Relaxed structures from a DFT study of Hf(NMe2)4 adsorbed on fluorinated monoclinic ZrO2(-111), with 18.0 F per nm²

They can include metastable forms and reference structures, such as a clean host or a free molecule. Learned potentials proposed many of the starting structures, and made any amorphous part.

A slab (C8F48H24HfN4O48Zr36), relaxed in r2SCAN+rVV10 with the first 48 atoms held:
169
Lattice="11.9703 0 0 -4.9808 11.1149 0 0 0 35" pbc="T T F"
F 9.416 1.998 5.005
F 3.769 5.708 5.004
F -1.879 9.416 5
F 6.556 1.361 5.582
F 0.907 5.067 5.582
F 7.224 8.771 5.582
F 2.499 2.95 5.812
F 8.819 6.657 5.812
F 3.168 10.36 5.813
F -0.054 2.424 5.918
F 6.268 6.127 5.92
F 0.618 9.832 5.919
F 1.662 0.015 6.116
F 7.983 3.722 6.116
F 2.332 7.427 6.116
F 10.669 0.321 6.457
F 5.018 4.027 6.457
F -0.633 7.733 6.457
Zr 9.733 2.516 6.792
Zr 4.082 6.221 6.792
Zr -1.568 9.925 6.79
O 4.276 0.652 6.855
O -1.375 4.358 6.854
O 4.945 8.062 6.856
Zr 6.382 0.217 7.083
Zr 0.731 3.923 7.081
Zr 7.05 7.628 7.082
Zr 3.832 2.529 7.253
Zr -1.818 6.235 7.253
Zr 4.502 9.94 7.253
F 8.421 0.907 7.529
F 2.77 4.612 7.528
F -2.88 8.319 7.529
Zr 0.495 0.382 7.725
Zr 6.815 4.087 7.724
Zr 1.165 7.793 7.724
F 1.828 2.098 7.913
F 8.149 5.802 7.914
F 2.499 9.507 7.915
O 5.924 2.207 7.965
O 0.273 5.912 7.965
O 6.593 9.617 7.966
O -0.662 2.122 8.224
O 5.658 5.827 8.225
O 0.008 9.533 8.225
O 8.57 3.279 8.473
O 2.92 6.984 8.473
O -2.73 10.69 8.473
O 3.839 2.983 9.218
O -1.804 6.672 9.184
O 4.524 10.378 9.193
O 6.646 0.265 9.517
O 0.984 3.888 9.508
O 7.352 7.634 9.506
O 0.225 0.289 9.844
O 6.554 3.997 9.838
O 0.882 7.727 9.821
Zr -0.054 5.707 10.089
Zr 6.237 9.413 10.114
Zr 5.51 2.051 10.161
O 4.227 0.474 10.291
O -1.401 4.153 10.317
Zr 6.038 6.052 10.329
O 4.953 7.855 10.274
Zr 0.39 9.784 10.336
Zr -0.292 2.366 10.363
Zr 8.619 3.543 10.527
Zr 2.951 7.249 10.548
Zr -2.699 10.946 10.54
O 9.718 1.729 10.596
O 4.105 5.448 10.596
O -1.569 9.138 10.604
Zr 8.407 0.158 10.716
Zr -2.868 7.562 10.732
Zr 2.774 3.909 10.815
O 2.435 9.339 11.014
O 1.743 1.908 11.08
O 8.104 5.594 11.073
O 1.706 5.681 11.157
O 7.308 1.979 11.386
O -3.979 9.335 11.372
O -1.174 6.577 11.628
O 4.502 2.977 11.747
O 5.151 10.317 11.651
O 6.058 6.207 12.45
O 0.487 10.203 12.397
O -0.269 2.701 12.532
O 2.656 0.035 12.628
O 3.511 7.691 12.603
O 8.974 3.707 12.68
F 0.837 7.673 12.837
O 8.1 0.008 12.886
F 0.172 0.113 12.93
O -3.193 7.35 12.927
O 2.376 3.659 12.98
Zr 1.527 1.805 13.159
Zr 7.863 5.488 13.183
Zr 2.211 9.223 13.158
F 6.476 3.775 13.293
F 6.264 8.676 13.344
F 0.21 5.237 13.382
Zr -1.069 7.093 13.518
F 5.614 1.433 13.555
Zr 7.721 1.989 13.614
Zr 5.186 10.742 13.584
Zr -3.647 9.387 13.731
Zr 4.376 3.441 13.774
O -1.544 8.982 13.931
O 9.77 1.524 14.035
Zr 4.888 7.079 14.006
Zr -0.692 10.83 14.049
O 3.867 5.349 14.225
Zr -1.375 3.342 14.251
F 3.341 1.727 14.353
F -2.159 5.497 14.401
F 3.961 9.376 14.498
Zr 1.802 5.503 14.822
F 6.766 5.983 14.794
F 1.071 9.691 14.765
F 0.374 2.122 14.874
F 8.445 3.512 14.947
F 2.573 7.38 14.923
F -2.973 10.907 14.911
F 6.512 10.336 15.048
F 0.145 6.93 15.164
F 7.412 1.095 15.287
F 8.201 8.299 15.297
F 5.249 3.238 15.489
F 2.383 3.664 15.539
F -0.022 4.511 15.536
F 5.12 7.573 15.842
F 4.449 0.024 15.932
H 10.916 0.778 16.513
N 10.596 2.864 16.63
H 9.223 1.247 16.776
C 10.264 1.485 17.02
H 3.814 4.905 16.984
N 1.758 5.503 17.038
H 8.623 3.531 17.083
H -2.124 4.805 17.094
Hf 0.733 3.365 17.283
C 9.658 3.755 17.343
H 3.55 6.625 17.311
H 1.384 7.581 17.309
H -2.564 10.851 17.309
H -4.31 11.07 17.259
H 3.885 1.744 17.378
C 3.165 5.618 17.493
H -0.041 6.553 17.456
N 1.775 1.71 17.634
C 1.024 6.612 17.671
C 1.582 0.28 17.757
H 10.39 1.352 18.104
C 3.112 2.109 18.06
H 3.203 3.201 18.104
H 9.768 3.628 18.422
H 3.221 5.426 18.57
H 1.169 6.574 18.753
H -3.461 11.105 18.818
H 3.327 1.743 19.073
H -0.882 5.435 19.073
N 0.293 3.675 19.25
C -0.473 4.768 19.828
H 1.254 1.94 19.972
C 0.709 2.804 20.342
H -1.317 4.381 20.416
H 0.142 5.369 20.512
H -0.165 2.445 20.903
H 1.347 3.342 21.057

A slab (C8F48H24HfN4O48Zr36), relaxed in r2SCAN+rVV10 with the first 48 atoms held:
169
Lattice="11.9703 0 0 -4.9808 11.1149 0 0 0 35" pbc="T T F"
F 9.416 1.998 5.005
F 3.769 5.708 5.004
F -1.879 9.416 5
F 6.556 1.361 5.582
F 0.907 5.067 5.582
F 7.224 8.771 5.582
F 2.499 2.95 5.812
F 8.819 6.657 5.812
F 3.168 10.36 5.813
F -0.054 2.424 5.918
F 6.268 6.127 5.92
F 0.618 9.832 5.919
F 1.662 0.015 6.116
F 7.983 3.722 6.116
F 2.332 7.427 6.116
F 10.669 0.321 6.457
F 5.018 4.027 6.457
F -0.633 7.733 6.457
Zr 9.733 2.516 6.792
Zr 4.082 6.221 6.792
Zr -1.568 9.925 6.79
O 4.276 0.652 6.855
O -1.375 4.358 6.854
O 4.945 8.062 6.856
Zr 6.382 0.217 7.083
Zr 0.731 3.923 7.081
Zr 7.05 7.628 7.082
Zr 3.832 2.529 7.253
Zr -1.818 6.235 7.253
Zr 4.502 9.94 7.253
F 8.421 0.907 7.529
F 2.77 4.612 7.528
F -2.88 8.319 7.529
Zr 0.495 0.382 7.725
Zr 6.815 4.087 7.724
Zr 1.165 7.793 7.724
F 1.828 2.098 7.913
F 8.149 5.802 7.914
F 2.499 9.507 7.915
O 5.924 2.207 7.965
O 0.273 5.912 7.965
O 6.593 9.617 7.966
O -0.662 2.122 8.224
O 5.658 5.827 8.225
O 0.008 9.533 8.225
O 8.57 3.279 8.473
O 2.92 6.984 8.473
O -2.73 10.69 8.473
O 3.848 2.974 9.197
O -1.8 6.676 9.197
O 4.517 10.381 9.212
O 6.632 0.196 9.492
O 1.037 3.933 9.513
O 7.326 7.672 9.528
O 0.243 0.295 9.837
O 6.529 4.02 9.827
O 0.889 7.694 9.835
Zr 5.585 2.001 10.101
Zr -0.081 5.711 10.111
Zr 6.197 9.458 10.159
O 4.233 0.452 10.283
Zr -0.298 2.355 10.317
O -1.37 4.152 10.256
Zr 6.044 6.08 10.349
O 4.909 7.881 10.317
Zr 0.386 9.772 10.33
Zr 8.591 3.539 10.54
Zr 2.954 7.241 10.545
Zr -2.683 10.95 10.532
O 9.739 1.746 10.566
O 4.091 5.426 10.62
O -1.584 9.141 10.596
Zr 2.788 3.864 10.747
Zr -2.889 7.565 10.742
Zr 8.417 0.2 10.793
O 8.075 5.63 11.032
O 2.435 9.3 11.034
O 1.75 1.915 11.093
O 7.339 1.974 11.171
O 1.676 5.645 11.365
O -3.979 9.379 11.411
O 4.476 2.82 11.7
O -1.165 6.604 11.661
O 5.224 10.425 11.719
O 6.129 6.454 12.425
O 0.436 10.177 12.411
O -0.343 2.482 12.459
O 9.198 4.001 12.568
O 2.642 0.059 12.68
O 3.324 7.454 12.66
O 2.444 3.693 12.924
F 6.467 3.902 12.93
O -3.192 7.387 12.939
F 0.847 7.548 12.896
O 3.084 11.035 12.901
Zr 2.206 9.246 13.134
Zr 1.514 1.83 13.174
Zr 7.842 5.509 13.178
F 0.196 0.089 13.31
F -0.029 4.955 13.381
F 6.283 8.836 13.549
Zr 4.562 3.39 13.588
Zr -1.107 7.055 13.587
F 5.848 1.375 13.729
Zr -3.57 9.399 13.681
Zr 5.041 10.91 13.71
Zr 2.023 5.715 13.756
Zr -1.475 3.394 13.983
O 4.129 5.277 13.967
O -1.501 8.956 13.976
Zr 4.954 7.16 14.106
Zr -0.675 10.819 14.089
O 9.422 1.695 14.206
F 3.387 1.848 14.376
F 3.995 9.219 14.372
F -2.23 5.595 14.53
F 0.394 2.414 14.788
F 8.14 3.847 14.774
F 6.723 6.031 14.797
F 1.004 9.561 14.753
F 0.258 6.673 15.028
F 2.772 7.173 14.981
F -2.772 10.846 15.015
Zr 7.487 1.932 15.111
F 5.692 3.131 15.344
F 1.893 4.607 15.313
F 8.108 8.461 15.318
F 5.954 10.687 15.393
F 7.897 0.146 15.702
F 4.817 0.334 15.856
F 10.323 3.435 16.027
F 5.176 7.553 15.956
H 8.279 4.632 17.003
H -1.126 5.554 17.019
H 0.709 0.079 17.133
H 6.55 4.327 17.071
N 7.78 2.561 17.152
H 0.583 5.436 17.436
C 7.516 3.994 17.456
H 5.611 10.009 17.488
H 5.801 1.871 17.599
H 0.902 1.727 17.753
C -0.434 5.386 17.844
H 7.084 0.681 17.881
C 0.434 0.759 17.946
N 10.96 0.901 18.026
C 6.831 1.738 17.951
Hf 9.962 2.626 18.105
C 5.319 10.739 18.246
H 4.23 10.843 18.182
N -0.696 4.117 18.487
H 7.515 4.136 18.54
H -0.55 6.219 18.553
H 0.847 0.354 18.88
H 6.881 2.044 18.996
H 5.563 10.327 19.236
H 1.216 3.954 19.372
C 0.152 3.933 19.651
N 9.145 2.603 19.988
H -0.046 2.972 20.135
H 8.916 0.523 20.248
H 9.263 4.697 20.181
H -0.009 4.724 20.4
C 8.926 3.823 20.742
C 8.791 1.456 20.797
H 7.862 3.964 20.992
H 7.745 1.504 21.139
H 9.416 1.397 21.701
H 9.475 3.805 21.696

A slab (C8F48H24HfN4O48Zr36), relaxed in r2SCAN+rVV10 with the first 48 atoms held:
169
Lattice="11.9703 0 0 -4.9808 11.1149 0 0 0 35" pbc="T T F"
F 9.416 1.998 5.005
F 3.769 5.708 5.004
F -1.879 9.416 5
F 6.556 1.361 5.582
F 0.907 5.067 5.582
F 7.224 8.771 5.582
F 2.499 2.95 5.812
F 8.819 6.657 5.812
F 3.168 10.36 5.813
F -0.054 2.424 5.918
F 6.268 6.127 5.92
F 0.618 9.832 5.919
F 1.662 0.015 6.116
F 7.983 3.722 6.116
F 2.332 7.427 6.116
F 10.669 0.321 6.457
F 5.018 4.027 6.457
F -0.633 7.733 6.457
Zr 9.733 2.516 6.792
Zr 4.082 6.221 6.792
Zr -1.568 9.925 6.79
O 4.276 0.652 6.855
O -1.375 4.358 6.854
O 4.945 8.062 6.856
Zr 6.382 0.217 7.083
Zr 0.731 3.923 7.081
Zr 7.05 7.628 7.082
Zr 3.832 2.529 7.253
Zr -1.818 6.235 7.253
Zr 4.502 9.94 7.253
F 8.421 0.907 7.529
F 2.77 4.612 7.528
F -2.88 8.319 7.529
Zr 0.495 0.382 7.725
Zr 6.815 4.087 7.724
Zr 1.165 7.793 7.724
F 1.828 2.098 7.913
F 8.149 5.802 7.914
F 2.499 9.507 7.915
O 5.924 2.207 7.965
O 0.273 5.912 7.965
O 6.593 9.617 7.966
O -0.662 2.122 8.224
O 5.658 5.827 8.225
O 0.008 9.533 8.225
O 8.57 3.279 8.473
O 2.92 6.984 8.473
O -2.73 10.69 8.473
O 3.847 2.949 9.198
O -1.807 6.68 9.2
O 4.526 10.36 9.212
O 1.006 3.958 9.515
O 7.324 7.635 9.544
O 6.637 0.223 9.555
O 0.224 0.283 9.846
O 6.544 3.983 9.837
O 0.894 7.705 9.839
Zr 5.559 1.992 10.118
Zr -0.113 5.741 10.133
Zr 6.21 9.429 10.13
O 4.232 0.457 10.347
Zr -0.315 2.368 10.326
O -1.404 4.174 10.277
Zr 6.041 6.047 10.341
O 4.922 7.839 10.333
Zr 0.403 9.775 10.355
O 9.729 1.746 10.454
Zr 8.625 3.519 10.502
Zr 2.958 7.26 10.532
Zr -2.703 10.931 10.536
O 4.061 5.431 10.561
O -1.576 9.138 10.585
Zr 2.774 3.875 10.719
Zr -2.876 7.57 10.785
Zr 8.469 0.147 10.894
O 1.758 1.921 11.04
O 8.11 5.574 11.069
O 2.43 9.275 11.128
O 7.284 1.954 11.388
O 1.658 5.673 11.382
O -3.974 9.364 11.393
O 4.481 2.93 11.684
O -1.202 6.586 11.697
O 5.105 10.227 11.704
O -0.298 2.672 12.448
O 6.07 6.232 12.425
O 0.413 10.09 12.449
O 9.022 3.665 12.627
O 2.622 0.093 12.672
O 3.334 7.37 12.688
F 0.141 0.166 12.906
O 2.416 3.721 12.906
O -3.286 7.366 12.95
F 0.738 7.495 13.023
Zr 1.456 1.855 13.107
F 6.464 3.764 13.168
Zr 7.844 5.437 13.166
O 2.948 10.976 13.243
Zr 2.147 9.133 13.276
F 6.29 8.656 13.372
F 5.549 1.404 13.502
Zr 7.837 1.953 13.484
Zr 4.444 3.38 13.628
F -0.059 5.089 13.561
Zr 2.028 5.747 13.638
Zr 5.093 10.852 13.617
Zr -1.246 7.096 13.688
Zr -3.712 9.442 13.784
O -1.622 9.027 13.902
Zr -0.746 10.835 14.01
O 4.061 5.288 14.052
Zr 4.985 7.106 14.063
Zr -1.414 3.396 14.225
O 9.753 1.571 14.406
F 3.237 1.868 14.38
F -2.361 5.511 14.424
F 4.096 9.156 14.441
F 0.448 2.352 14.816
F 6.762 6.045 14.784
F 8.27 3.609 14.856
F 2.352 7.427 14.858
F 0.904 9.72 14.851
F 6.613 10.405 15.009
F -2.817 10.869 15.044
F 1.797 4.817 15.315
F 8.201 8.313 15.334
F 7.184 1.294 15.408
F -0.316 6.97 15.374
F 5.263 3.089 15.502
F 4.576 0.424 15.939
F 4.921 7.234 15.969
F -1.197 3.862 16.062
H 2.619 3.258 16.635
H 2.639 1.493 16.667
H 3.596 10.226 16.796
H 6.241 4.701 16.878
Hf 5.992 1.638 17.078
H 8.817 0.83 17.181
H 7.976 4.819 17.163
C 2.698 2.384 17.278
C 3.411 11.009 17.548
C 7.024 4.506 17.608
H 1.731 9.057 17.629
N 6.971 0.024 17.84
H -1.938 10.976 17.841
H 1.863 2.416 17.983
N 3.996 2.485 17.974
N 7.069 3.1 17.994
H 3.815 4.536 18.038
C 1.477 9.873 18.319
H 0.391 9.89 18.395
H 3.973 10.721 18.449
H 6.842 5.15 18.482
H 9.093 3.196 18.596
N 4.376 1.245 18.744
C 3.303 0.24 18.824
C 3.984 3.733 18.755
C 8.109 2.913 18.993
H 4.941 3.907 19.232
H 2.417 0.641 19.323
H 8.15 1.875 19.323
H 1.892 9.606 19.305
H -1.293 10.531 19.419
H 3.169 3.74 19.486
H 7.924 3.551 19.873
C 4.901 1.502 20.093
H 5.711 2.224 20.058
H 5.316 0.557 20.438
H 4.118 1.83 20.784

A slab (F48O48Zr36), relaxed in r2SCAN+rVV10 with the first 48 atoms held:
132
Lattice="11.9703 0 0 -4.9808 11.1149 0 0 0 28" pbc="T T F"
F 9.416 1.998 5.005
F 3.769 5.708 5.004
F -1.879 9.416 5
F 6.556 1.361 5.582
F 0.907 5.067 5.582
F 7.224 8.771 5.582
F 2.499 2.95 5.812
F 8.819 6.657 5.812
F 3.168 10.36 5.813
F -0.054 2.424 5.918
F 6.268 6.127 5.92
F 0.618 9.832 5.919
F 1.662 0.015 6.116
F 7.983 3.722 6.116
F 2.332 7.427 6.116
F 10.669 0.321 6.457
F 5.018 4.027 6.457
F -0.633 7.733 6.457
Zr 9.733 2.516 6.792
Zr 4.082 6.221 6.792
Zr -1.568 9.925 6.79
O 4.276 0.652 6.855
O -1.375 4.358 6.854
O 4.945 8.062 6.856
Zr 6.382 0.217 7.083
Zr 0.731 3.923 7.081
Zr 7.05 7.628 7.082
Zr 3.832 2.529 7.253
Zr -1.818 6.235 7.253
Zr 4.502 9.94 7.253
F 8.421 0.907 7.529
F 2.77 4.612 7.528
F -2.88 8.319 7.529
Zr 0.495 0.382 7.725
Zr 6.815 4.087 7.724
Zr 1.165 7.793 7.724
F 1.828 2.098 7.913
F 8.149 5.802 7.914
F 2.499 9.507 7.915
O 5.924 2.207 7.965
O 0.273 5.912 7.965
O 6.593 9.617 7.966
O -0.662 2.122 8.224
O 5.658 5.827 8.225
O 0.008 9.533 8.225
O 8.57 3.279 8.473
O 2.92 6.984 8.473
O -2.73 10.69 8.473
O 3.839 2.987 9.226
O -1.8 6.673 9.183
O 4.524 10.383 9.193
O 6.649 0.273 9.524
O 0.997 3.896 9.506
O 7.341 7.638 9.494
O 0.237 0.3 9.843
O 6.549 3.989 9.843
O 0.883 7.715 9.828
Zr -0.064 5.716 10.104
Zr 6.232 9.412 10.113
Zr 5.526 2.048 10.169
O 4.238 0.481 10.304
Zr -0.275 2.36 10.329
O -1.396 4.16 10.323
Zr 6.037 6.057 10.324
O 4.946 7.854 10.27
Zr 0.391 9.784 10.337
Zr 8.62 3.537 10.525
Zr -2.692 10.949 10.545
O 9.721 1.733 10.576
O 4.095 5.434 10.57
Zr 2.952 7.24 10.552
O -1.573 9.153 10.576
Zr 8.413 0.161 10.736
Zr -2.872 7.585 10.724
Zr 2.776 3.901 10.808
O 8.109 5.603 11.046
O 2.426 9.336 11.006
O 1.776 1.917 11.113
O 1.703 5.658 11.203
O 7.317 1.977 11.403
O -3.981 9.345 11.35
O -1.18 6.64 11.632
O 5.142 10.305 11.656
O 4.454 2.962 11.777
O -0.251 2.661 12.431
O 6.045 6.2 12.418
O 0.451 10.126 12.407
O 2.68 0.029 12.648
O 3.489 7.679 12.588
O 8.982 3.745 12.683
F 0.17 0.061 12.916
O -3.216 7.38 12.909
F 0.842 7.575 12.914
O 3.095 11.09 12.901
Zr 7.842 5.529 13.147
Zr 1.522 1.712 13.203
O 2.27 3.658 13.201
F 0 5.097 13.224
Zr 2.186 9.193 13.15
F 6.547 3.739 13.322
F 6.239 8.628 13.345
F 5.627 1.374 13.56
Zr -1.1 7.082 13.554
Zr 5.172 10.685 13.6
Zr 7.769 1.95 13.697
Zr 4.445 3.379 13.797
Zr -3.686 9.355 13.799
O 9.818 1.49 13.897
Zr -1.309 3.365 14.016
Zr 4.837 7.041 14.039
O -1.569 8.952 14.009
O 3.912 5.264 14.069
Zr -0.697 10.796 14.103
F 3.309 1.756 14.434
F -2.233 5.522 14.388
F 3.924 9.306 14.503
Zr 1.75 5.298 14.56
F 0.261 1.971 14.779
F 6.732 5.968 14.763
F 1.048 9.618 14.773
F 2.569 7.143 14.878
F -2.974 10.9 14.932
F 6.527 10.285 15.038
F 8.737 3.328 15.069
F 0.163 6.671 15.145
F 7.481 0.991 15.309
F 8.158 8.229 15.315
F -0.08 4.232 15.411
F 5.379 3.17 15.458
F 4.487 0.058 15.943
F 5.06 7.5 15.863
F 2.385 4.326 16.035
